Relaxed crystal structures

Sr5Tl3 (I4/mcm), relaxed in r2SCAN:
{"group": "I4/mcm", "cell": {"a": 8.864, "c": 16.023}, "sites": [["Sr", "4c", 0, 0, 0], ["Sr", "16l", 0.1726, 0.6726, 0.1441], ["Tl", "4a", 0, 0, 0.25], ["Tl", "8h", 0.3782, 0.8782, 0]]}
